Relaxed point defects in Ga2S3 (Cc)

Each is one defect in a periodic cell, named by the atoms that it adds and removes. Nearby atoms may have rearranged, and its site needn't be the most stable one. Unless it was free, the lattice is the bulk crystal's, which may come from another functional.

Zn in place of one Ga atom (Ga19S30Zn, charge -1), relaxed in r2SCAN:
50
Lattice="-7.5917 0 -6.0703 5.6271 -9.6887 0.0181 -9.2896 -3.2296 6.0162" pbc="T T T"
Zn -1.954 -7.118 -3.092
Ga -7.594 -3.855 -3.104
Ga -3.742 -10.126 -3.018
Ga -3.815 -3.702 -3.008
S 1.793 -9.122 -2.366
S -3.872 -5.896 -2.375
S -9.497 -2.705 -2.417
S -5.748 -9.152 -2.338
S -7.626 -5.886 -2.252
S -0.112 -5.875 -2.305
S -5.768 -2.644 -2.341
S -1.981 -9.175 -2.217
S -2.013 -2.666 -2.249
Ga -9.472 -9.084 -0.1
Ga 1.842 -9.044 -0.053
Ga -15.062 -5.818 -0.109
Ga -3.816 -5.8 -0.108
Ga -9.442 -2.598 -0.11
Ga -11.264 -12.441 -0.028
Ga -5.645 -9.257 -0.023
Ga -11.272 -6.039 -0.027
Ga 0.007 -6.021 -0.034
Ga -5.644 -2.779 -0.027
S -11.325 -10.237 0.572
S -0.057 -10.231 0.638
S -5.685 -7.018 0.634
S -11.322 -3.794 0.601
S -7.613 -10.234 0.692
S -13.245 -7.023 0.667
S -9.471 -7.038 0.743
S -1.983 -6.985 0.694
S -15.098 -3.788 0.729
S -7.612 -3.786 0.67
S -0.056 -3.779 0.651
S -1.972 -0.561 0.696
S -3.874 -10.278 0.803
S 1.768 -7.031 0.836
S -3.878 -3.792 0.811
Ga -5.624 -7.098 2.944
Ga -11.266 -3.865 2.921
Ga 0.006 -10.313 2.951
Ga -7.476 -10.088 3.024
Ga -1.826 -6.883 3.004
Ga -7.459 -3.669 2.991
S -1.869 -9.125 3.639
S -7.504 -5.907 3.641
S -3.795 -12.38 3.705
S -3.796 -5.901 3.721
S -5.636 -9.128 3.782
S -5.674 -2.654 3.796

Zn in place of one Ga atom (Ga19S30Zn, charge +1), loosely relaxed in r2SCAN:
50
Lattice="-7.5917 0 -6.0703 5.6271 -9.6887 0.0181 -9.2896 -3.2296 6.0162" pbc="T T T"
Zn -2.288 -8.99 -4.995
Ga -7.586 -3.842 -3.088
Ga -3.991 -10.208 -2.981
Ga -2.007 -6.865 -3.048
Ga -3.843 -3.636 -3.023
S -1.985 -9.134 -2.634
S -5.774 -2.571 -2.389
S 1.879 -9.198 -2.305
S -5.838 -9.099 -2.278
S -7.585 -5.893 -2.294
S -3.941 -5.878 -2.344
S -0.075 -5.913 -2.257
S -9.495 -2.73 -2.34
S -1.965 -2.817 -2.209
S -15.671 -3.578 -0.337
Ga -5.612 -2.713 -0.06
Ga -5.677 -9.291 0.031
Ga 1.755 -9.05 0.026
Ga -9.456 -9.012 -0.026
Ga -11.234 -5.963 -0.01
Ga -3.842 -5.803 -0.027
Ga -9.402 -2.587 -0.032
Ga -0.005 -6.011 0.059
S -0.186 -10.189 0.637
S -7.54 -3.821 0.578
S -7.651 -10.285 0.724
S -3.787 -10.207 0.726
S -11.434 -9.944 0.693
S -5.679 -7.053 0.671
S -1.989 -6.995 0.706
S -9.423 -6.944 0.746
S -13.305 -6.794 0.657
S -0.121 -3.738 0.651
S 1.794 -6.999 0.83
S -3.857 -3.758 0.774
S -11.245 -3.748 0.776
S -2.163 -0.645 0.772
Ga -7.157 -3.818 2.818
Ga -0.061 -10.319 2.965
Ga -7.421 -10.188 3.038
Ga -5.51 -7.232 2.971
Ga -1.812 -6.909 3.045
Ga -11.158 -3.976 3.107
S -7.431 -6.044 3.482
S -1.915 -9.147 3.711
S -3.776 -5.904 3.734
S -5.473 -2.699 3.695
S -5.576 -9.259 3.808
S -9.033 -3.001 3.969
Ga -7.596 -5.898 5.749

Zn in place of one Ga atom (Ga19S30Zn, atomic moments summing to 0.7 μB), relaxed in r2SCAN:
50
Lattice="-7.5917 0 -6.0703 5.6271 -9.6887 0.0181 -9.2896 -3.2296 6.0162" pbc="T T T"
Ga -3.854 -10.222 -3.062
Zn -1.962 -7.098 -3.078
Ga -7.582 -3.894 -3.092
Ga -3.79 -3.733 -2.991
S -1.96 -9.281 -2.361
S -5.764 -9.134 -2.36
S 1.776 -9.136 -2.361
S -9.51 -2.763 -2.415
S -7.61 -5.926 -2.253
S -3.872 -5.935 -2.345
S -0.098 -5.901 -2.303
S -5.754 -2.691 -2.324
S -1.992 -2.687 -2.244
Ga -11.312 -12.394 -0.063
Ga -9.463 -9.067 -0.091
Ga -3.809 -5.79 -0.071
Ga -9.441 -2.593 -0.107
Ga -5.666 -9.194 -0.026
Ga 1.808 -9.035 -0.046
Ga -11.254 -6.018 -0.023
Ga 0.026 -6.012 -0.024
Ga -15.074 -5.804 -0.044
Ga -5.633 -2.785 -0.01
S -3.731 -10.145 0.549
S -11.335 -10.211 0.594
S -5.706 -6.97 0.646
S -11.323 -3.757 0.62
S -7.594 -10.233 0.684
S -0.075 -10.235 0.651
S -13.235 -6.989 0.685
S -1.968 -6.981 0.692
S -7.615 -3.778 0.676
S -0.066 -3.773 0.668
S -1.993 -0.566 0.665
S -9.46 -7.024 0.757
S 1.808 -7.008 0.81
S -3.858 -3.775 0.827
S -15.189 -3.747 0.833
Ga -11.28 -3.882 2.942
Ga -0.024 -10.319 2.967
Ga -7.459 -10.105 3.024
Ga -5.621 -7.094 2.964
Ga -1.826 -6.898 3.014
Ga -7.461 -3.674 2.993
S -1.893 -9.136 3.65
S -3.803 -12.369 3.686
S -5.57 -9.172 3.696
S -7.494 -5.895 3.702
S -3.788 -5.899 3.725
S -5.689 -2.661 3.827

One interstitial Cu atom (CuGa20S30), relaxed in r2SCAN with the lattice free:
51
Lattice="-7.579 -0.0463 -6.1364 5.6055 -9.6909 -0.0406 1.9332 -22.589 5.9815" pbc="T T T"
Ga -2.026 -13.553 -3.215
Ga -3.827 -10.134 -3.167
Ga -2.05 -7.093 -3.208
Ga -3.854 -3.696 -3.128
S -0.198 -18.858 -2.485
S -3.898 -12.368 -2.495
S -2.061 -15.599 -2.392
S -0.178 -12.367 -2.428
S 1.692 -9.151 -2.428
S -3.907 -5.911 -2.448
S -0.176 -5.927 -2.384
S -2.047 -9.119 -2.34
S -2.044 -2.661 -2.291
Ga -0.037 -31.873 -0.215
Ga -0.079 -25.384 -0.227
Ga -3.863 -25.239 -0.218
Ga 1.768 -21.985 -0.221
Ga -0.036 -18.968 -0.168
Ga -3.835 -18.807 -0.208
Ga 1.766 -15.529 -0.166
Ga -0.033 -12.486 -0.094
Ga 1.776 -9.054 -0.11
Ga -0.02 -6.007 -0.008
S -0.122 -29.627 0.459
S -2.004 -26.434 0.534
S 1.787 -26.394 0.529
S -0.105 -23.182 0.485
S -0.114 -16.738 0.508
S -3.859 -23.214 0.634
S -1.998 -19.969 0.578
S 3.611 -16.718 0.603
S -2.006 -13.487 0.607
S -0.095 -10.257 0.593
S 3.63 -10.232 0.649
S -0.097 -3.773 0.631
S 1.74 -19.969 0.67
S 1.76 -13.502 0.697
S 1.774 -7.03 0.762
Cu 1.684 -26.336 2.799
Ga -0.074 -23.165 2.809
Ga -0.051 -16.803 2.824
Ga 3.748 -29.52 2.857
Ga 3.706 -22.997 2.883
Ga 5.552 -20.011 2.874
Ga 3.733 -16.563 2.924
S 3.644 -25.275 3.561
S 1.762 -22.024 3.64
S 3.683 -18.8 3.617
S 1.751 -15.587 3.632
S 5.497 -28.493 3.709
S 5.513 -22.051 3.719

One interstitial Fe atom (FeGa32S48, net moment 2.5 μB), relaxed in r2SCAN with the lattice free:
81
Lattice="-0.0025 12.9393 0.0003 11.2628 -6.4719 0.0303 7.3384 -12.941 -12.1303" pbc="T T T"
Ga 7.339 -12.532 -12.111
S 12.906 -13.532 -11.474
S 7.269 -10.29 -11.488
S 12.907 -7.059 -11.479
S 7.268 -3.822 -11.496
S 16.619 -13.524 -11.416
S 10.995 -10.288 -11.427
S 9.124 -7.056 -11.354
S 16.622 -7.064 -11.413
S 10.991 -3.832 -11.437
S 14.764 -3.829 -11.355
S 14.745 -10.305 -11.315
S 9.136 -0.61 -11.349
Ga 12.949 -13.596 -9.157
Ga 7.311 -10.36 -9.159
Ga 12.952 -7.129 -9.163
Ga 7.31 -3.895 -9.179
Ga 16.755 -13.402 -9.089
Ga 11.129 -10.159 -9.106
Ga 16.752 -6.935 -9.089
Ga 11.124 -3.693 -9.122
S 11.071 -12.397 -8.451
S 5.434 -9.168 -8.461
S 11.074 -5.929 -8.455
S 5.437 -2.7 -8.46
S 14.786 -12.41 -8.382
S 9.153 -9.171 -8.399
S 14.786 -5.936 -8.39
S 9.15 -2.7 -8.416
S 12.908 -9.149 -8.283
S 7.28 -5.922 -8.313
S 12.906 -2.689 -8.298
S 7.282 0.543 -8.317
Ga 14.924 -12.539 -6.061
Ga 9.285 -9.299 -6.079
Ga 14.928 -6.067 -6.071
Ga 11.124 -5.906 -6.137
Ga 9.264 -2.798 -6.099
Ga 5.477 -2.632 -6.143
Ga 11.123 0.626 -6.138
Ga 5.477 3.839 -6.14
S 9.227 -7.05 -5.421
S 3.608 -3.831 -5.426
S 7.324 -3.826 -5.367
S 9.242 -0.574 -5.413
S 12.942 -0.578 -5.351
S 3.597 2.637 -5.434
S 7.316 2.654 -5.359
S 12.961 -7.059 -5.345
S 11.125 -3.809 -5.321
S 5.443 -0.606 -5.275
S 11.072 2.645 -5.258
S 5.441 5.865 -5.274
Ga 9.264 -7.142 -3.104
Ga 3.654 -3.905 -3.106
Ga 9.289 -0.597 -3.103
Ga 1.859 -0.474 -3.057
Ga 3.663 2.562 -3.121
Fe 11.066 -3.766 -3.026
Ga 7.417 -3.726 -3.045
Ga 13.081 -0.435 -3.032
Ga 7.453 2.785 -3.036
S 7.394 -5.95 -2.378
S 1.772 -2.716 -2.393
S 7.392 0.538 -2.372
S 1.73 3.754 -2.395
S 11.126 -5.923 -2.317
S 5.486 -2.692 -2.33
S 11.12 0.559 -2.312
S 5.486 3.783 -2.327
S 9.241 -2.672 -2.227
S 3.619 0.552 -2.226
S 9.255 3.776 -2.231
S 3.628 7.002 -2.248
Ga 7.441 0.611 -0.051
Ga 7.446 7.069 -0.054
Ga 1.814 10.298 -0.077
Ga 5.621 -2.827 -0.003
Ga 11.248 0.412 0.014
Ga 5.628 3.645 -0.01
Ga 1.814 3.841 -0.041

One interstitial Li atom (Ga32LiS48), relaxed in r2SCAN with the lattice free:
81
Lattice="-0.0001 12.9615 -0.001 11.2757 -6.4809 0.0183 7.3589 -12.9606 -12.1588" pbc="T T T"
Ga 12.97 -15.79 -12.147
Ga 7.343 -12.56 -12.097
Ga 18.609 -12.544 -12.13
S 12.925 -13.55 -11.493
S 7.287 -10.31 -11.5
S 12.924 -7.072 -11.495
S 7.282 -3.824 -11.506
S 16.637 -13.534 -11.43
S 11.006 -10.299 -11.433
S 16.635 -7.065 -11.426
S 11.003 -3.827 -11.446
S 14.771 -3.832 -11.355
S 9.151 -0.608 -11.355
S 14.762 -10.318 -11.335
S 9.131 -7.06 -11.341
Ga 12.96 -13.613 -9.173
Ga 7.306 -10.371 -9.165
Ga 12.958 -7.14 -9.176
Ga 7.309 -3.894 -9.187
Ga 16.767 -13.409 -9.104
Ga 11.135 -10.171 -9.11
Ga 16.764 -6.936 -9.102
Ga 11.133 -3.689 -9.126
S 11.083 -12.411 -8.459
S 5.436 -9.167 -8.462
S 11.084 -5.931 -8.462
S 5.437 -2.693 -8.466
S 14.794 -12.422 -8.393
S 9.154 -9.188 -8.405
S 14.793 -5.941 -8.402
S 9.151 -2.698 -8.422
S 12.913 -9.157 -8.287
S 7.277 -5.917 -8.31
S 12.92 -2.68 -8.311
S 7.284 0.553 -8.323
Ga 11.115 -5.921 -6.153
Ga 5.463 -2.628 -6.151
Ga 14.934 -12.553 -6.075
Ga 9.282 -9.323 -6.088
Ga 14.939 -6.073 -6.088
Ga 9.241 -2.798 -6.115
Ga 11.126 0.629 -6.148
Ga 5.479 3.861 -6.146
S 9.229 -7.073 -5.424
S 12.966 -7.06 -5.353
S 3.602 -3.836 -5.424
S 7.312 -3.825 -5.372
S 11.098 -3.816 -5.391
S 9.244 -0.577 -5.423
S 12.951 -0.57 -5.357
S 3.608 2.641 -5.428
S 7.31 2.662 -5.365
S 5.435 -0.607 -5.267
S 11.066 2.643 -5.255
S 5.433 5.878 -5.259
Ga 9.235 -7.17 -3.112
Ga 3.645 -3.895 -3.107
Ga 7.394 -3.711 -3.056
Ga 9.262 -0.589 -3.112
Ga 1.865 -0.49 -3.059
Ga 3.689 2.556 -3.123
Li 11.053 -3.748 -3.042
Ga 13.087 -0.397 -3.048
Ga 7.444 2.786 -3.045
S 7.403 -5.933 -2.368
S 1.768 -2.706 -2.384
S 7.384 0.551 -2.371
S 1.836 3.829 -2.355
S 11.121 -6.043 -2.285
S 5.468 -2.691 -2.32
S 11.11 0.543 -2.302
S 5.481 3.777 -2.321
S 9.159 -2.63 -2.197
S 3.598 0.561 -2.194
S 9.231 3.784 -2.219
S 3.603 7.047 -2.224
Ga 1.806 10.321 -0.059
Ga 7.439 0.616 -0.042
Ga 5.62 3.651 0.007
Ga 1.812 3.861 -0.005
Ga 7.438 7.092 -0.04

One interstitial Ni atom (Ga32NiS48), relaxed in r2SCAN with the lattice free:
81
Lattice="0.0012 12.893 -0.0035 11.2275 -6.4454 0.0299 7.3154 -12.889 -12.0854" pbc="T T T"
S 7.251 -10.207 -11.451
S 12.864 -13.428 -11.433
S 16.573 -13.445 -11.365
S 10.963 -10.22 -11.392
S 12.866 -6.982 -11.435
S 16.575 -6.99 -11.372
S 7.242 -3.758 -11.446
S 10.958 -3.767 -11.386
S 14.727 -10.212 -11.296
S 9.103 -6.996 -11.3
S 14.709 -3.769 -11.275
S 9.107 -0.549 -11.311
Ga 12.919 -13.501 -9.119
Ga 7.305 -10.282 -9.138
Ga 11.099 -10.079 -9.078
Ga 12.917 -7.05 -9.121
Ga 16.712 -6.86 -9.05
Ga 7.306 -3.834 -9.132
Ga 11.097 -3.628 -9.07
Ga 16.712 -13.306 -9.048
S 11.04 -12.311 -8.415
S 5.432 -9.096 -8.419
S 9.135 -9.08 -8.378
S 11.037 -5.864 -8.416
S 5.424 -2.649 -8.426
S 9.132 -2.634 -8.36
S 14.749 -12.309 -8.346
S 12.887 -9.08 -8.268
S 7.271 -5.858 -8.266
S 14.749 -5.86 -8.347
S 12.883 -2.629 -8.253
S 7.275 0.587 -8.277
Ga 9.277 -9.21 -6.062
Ga 11.093 -5.791 -6.102
Ga 5.473 -2.58 -6.11
Ga 11.099 0.647 -6.101
Ga 5.493 3.867 -6.107
Ga 14.885 -12.448 -6.028
Ga 14.884 -5.999 -6.028
Ga 9.271 -2.764 -6.042
S 9.219 -6.987 -5.386
S 3.591 -3.766 -5.411
S 9.216 -0.522 -5.385
S 3.612 2.681 -5.403
S 11.126 -10.176 -5.269
S 12.916 -6.99 -5.328
S 7.309 -3.764 -5.334
S 5.445 -0.554 -5.251
S 12.92 -0.544 -5.323
S 7.332 2.672 -5.337
S 11.057 -3.769 -5.232
S 5.447 5.893 -5.246
Ga 9.278 -7.061 -3.073
Ga 3.616 -3.829 -3.095
Ga 9.265 -0.609 -3.068
Ga 3.652 2.603 -3.086
Ni 11.089 2.708 -3.06
Ga 13.047 -6.874 -3.007
Ga 7.436 -3.636 -3.013
Ga 13.049 -0.398 -3.005
Ga 7.453 2.794 -3.014
S 7.383 -5.884 -2.361
S 7.381 0.567 -2.365
S 1.769 3.796 -2.385
S 1.661 10.193 -2.423
S 11.091 -5.86 -2.304
S 5.465 -2.638 -2.316
S 11.084 0.661 -2.323
S 5.488 3.807 -2.317
S 9.233 -2.639 -2.209
S 3.617 0.571 -2.231
S 9.308 3.766 -2.228
S 3.606 7.045 -2.225
Ga 1.817 3.867 -0.076
Ga 7.429 7.097 -0.053
Ga 1.803 10.309 -0.08
Ga 11.224 -5.997 0.014
Ga 5.605 -2.776 -0.003
Ga 11.221 0.453 0.019
Ga 7.431 0.641 -0.049
Ga 5.611 3.671 0

One interstitial N atom (Ga32NS48, net moment 1 μB), relaxed in r2SCAN with the lattice free:
81
Lattice="0.0664 -12.8987 0.0118 -11.2882 -6.3914 -0.0548 7.4092 -12.9253 -12.0598" pbc="T T T"
S -3.912 -29.596 -11.517
S 1.715 -26.332 -11.454
S 1.771 -19.852 -11.463
S -3.769 -23.182 -11.369
S -0.153 -23.071 -11.404
S 5.448 -19.869 -11.384
S -0.245 -16.699 -11.434
S 5.349 -13.475 -11.383
S -2.058 -26.41 -11.306
S 3.587 -23.119 -11.282
S -2.143 -19.893 -11.323
S 3.509 -16.611 -11.287
Ga -3.931 -16.731 -9.214
Ga 1.719 -13.519 -9.154
Ga -3.815 -23.192 -9.074
Ga -0.026 -22.966 -9.086
Ga 1.792 -19.939 -9.148
Ga 5.592 -19.783 -9.066
Ga -0.108 -16.547 -9.121
Ga 5.541 -13.367 -9.069
S -5.728 -21.996 -8.453
S -5.814 -15.525 -8.515
S -1.992 -21.979 -8.352
S -0.101 -18.768 -8.423
S 3.634 -18.769 -8.366
S -2.082 -15.559 -8.431
S 3.575 -12.372 -8.367
S -0.145 -12.304 -8.449
S 1.756 -21.96 -8.272
S -3.964 -18.744 -8.323
S 1.657 -15.537 -8.274
S -3.91 -25.226 -8.246
Ga -5.785 -15.461 -6.203
Ga -5.695 -21.889 -6.141
Ga 3.76 -18.922 -6.05
Ga -0.057 -18.671 -6.105
Ga -1.969 -15.676 -6.119
Ga 3.696 -12.504 -6.051
Ga -0.108 -12.252 -6.134
Ga -1.862 -22.115 -6.039
S -7.656 -16.656 -5.473
S -2.016 -13.431 -5.485
S -7.567 -23.085 -5.435
S -1.93 -19.875 -5.41
S -3.954 -16.656 -5.439
S 1.711 -13.48 -5.367
S -3.923 -10.175 -5.368
S 1.709 -6.976 -5.359
S -5.791 -19.865 -5.28
S -5.834 -13.455 -5.295
S -0.217 -16.66 -5.202
S -0.158 -10.242 -5.233
Ga -7.611 -16.73 -3.158
Ga -2.051 -13.51 -3.179
Ga -3.817 -16.448 -3.138
Ga 1.846 -13.383 -3.052
Ga -9.396 -13.295 -3.092
Ga -7.563 -10.263 -3.129
Ga -3.783 -10.033 -3.052
Ga -1.93 -7.008 -3.11
N -2.41 -15.289 -2.651
S -9.481 -15.536 -2.458
S -5.791 -15.525 -2.374
S -0.163 -12.453 -2.357
S -3.863 -12.271 -2.402
S -9.457 -9.106 -2.439
S -5.747 -9.041 -2.361
S -3.785 -5.755 -2.423
S -7.674 -18.748 -2.278
S -7.605 -12.296 -2.277
S -0.053 -5.899 -2.322
S -2.001 -9.029 -2.234
S -1.424 -2.997 -1.551
Ga -5.64 -15.645 -0.056
Ga -9.432 -15.494 -0.143
Ga -11.229 -12.45 -0.064
Ga -3.806 -12.217 -0.083
Ga -9.414 -8.986 -0.128
Ga -3.756 -5.698 -0.109
Ga -0.004 -12.538 -0.044
Ga -5.593 -9.166 -0.044

One interstitial O atom (Ga32OS48), relaxed in r2SCAN with the lattice free:
81
Lattice="0.0052 12.971 -0.0601 11.2792 -6.4814 0.0751 7.3286 -12.9128 -12.0303" pbc="T T T"
Ga 9.177 -2.726 -12.066
Ga 12.988 -15.747 -11.984
Ga 18.59 -12.539 -11.972
Ga 12.993 -9.258 -12.019
S 9.158 -0.598 -11.485
S 12.926 -13.504 -11.354
S 7.33 -10.289 -11.378
S 12.949 -7.019 -11.382
S 7.257 -3.824 -11.366
S 16.621 -13.518 -11.273
S 11.022 -10.244 -11.316
S 16.653 -7.006 -11.337
S 11.059 -3.81 -11.299
S 14.765 -10.275 -11.189
S 9.106 -7.042 -11.23
S 14.782 -3.783 -11.242
Ga 7.365 -10.347 -9.068
Ga 12.989 -7.076 -9.068
Ga 7.321 -3.874 -9.063
Ga 5.524 -0.402 -9.091
Ga 12.972 -13.571 -9.035
Ga 11.165 -10.12 -8.995
Ga 5.508 -6.906 -9.032
Ga 11.164 -3.638 -8.998
S 5.486 -9.143 -8.365
S 11.089 -5.883 -8.401
S 5.456 -2.637 -8.4
S 11.106 -12.361 -8.333
S 14.816 -12.393 -8.261
S 9.191 -9.149 -8.286
S 14.835 -5.878 -8.327
S 9.165 -2.659 -8.343
S 7.32 0.588 -8.284
S 12.937 -9.092 -8.177
S 7.275 -5.892 -8.189
S 12.941 -2.611 -8.198
Ga 11.118 -5.793 -6.102
Ga 5.496 -2.565 -6.087
Ga 11.151 0.667 -6.068
Ga 5.543 3.915 -6.11
Ga 9.343 -9.267 -5.965
Ga 3.676 -6.045 -6.023
Ga 14.966 -5.98 -6.012
Ga 9.293 -2.758 -6.023
S 3.643 -3.803 -5.37
S 9.259 -0.524 -5.374
S 3.662 2.73 -5.414
S 9.278 -7.024 -5.343
S 12.972 -6.905 -5.329
S 7.333 -3.754 -5.309
S 12.985 -0.525 -5.286
S 7.37 2.72 -5.327
S 11.082 -3.768 -5.232
S 5.434 -0.539 -5.228
S 11.125 2.69 -5.2
S 5.464 5.939 -5.243
Ga 3.772 -3.946 -3.077
Ga 9.28 -0.637 -3.061
Ga 3.704 2.631 -3.099
Ga 9.324 -7.077 -3.026
Ga 12.95 -6.599 -3.039
Ga 7.481 -3.68 -2.983
Ga 7.508 2.839 -3.005
Ga 1.837 6.053 -3.04
O 12.359 -8.322 -2.676
S 1.815 3.81 -2.391
S 7.394 -5.919 -2.337
S 10.99 -5.656 -2.272
S 5.516 -2.678 -2.277
S 11.118 0.503 -2.257
S 3.559 0.598 -2.251
S 7.43 0.596 -2.348
S 5.527 3.807 -2.305
S 1.738 9.766 -2.312
S 9.242 -2.644 -2.17
S 9.278 3.871 -2.196
S 3.629 7.031 -2.193
Ga 1.85 3.849 -0.07
Ga 7.485 7.104 -0.081
Ga 11.276 -6.088 0
Ga 7.476 0.615 -0.028
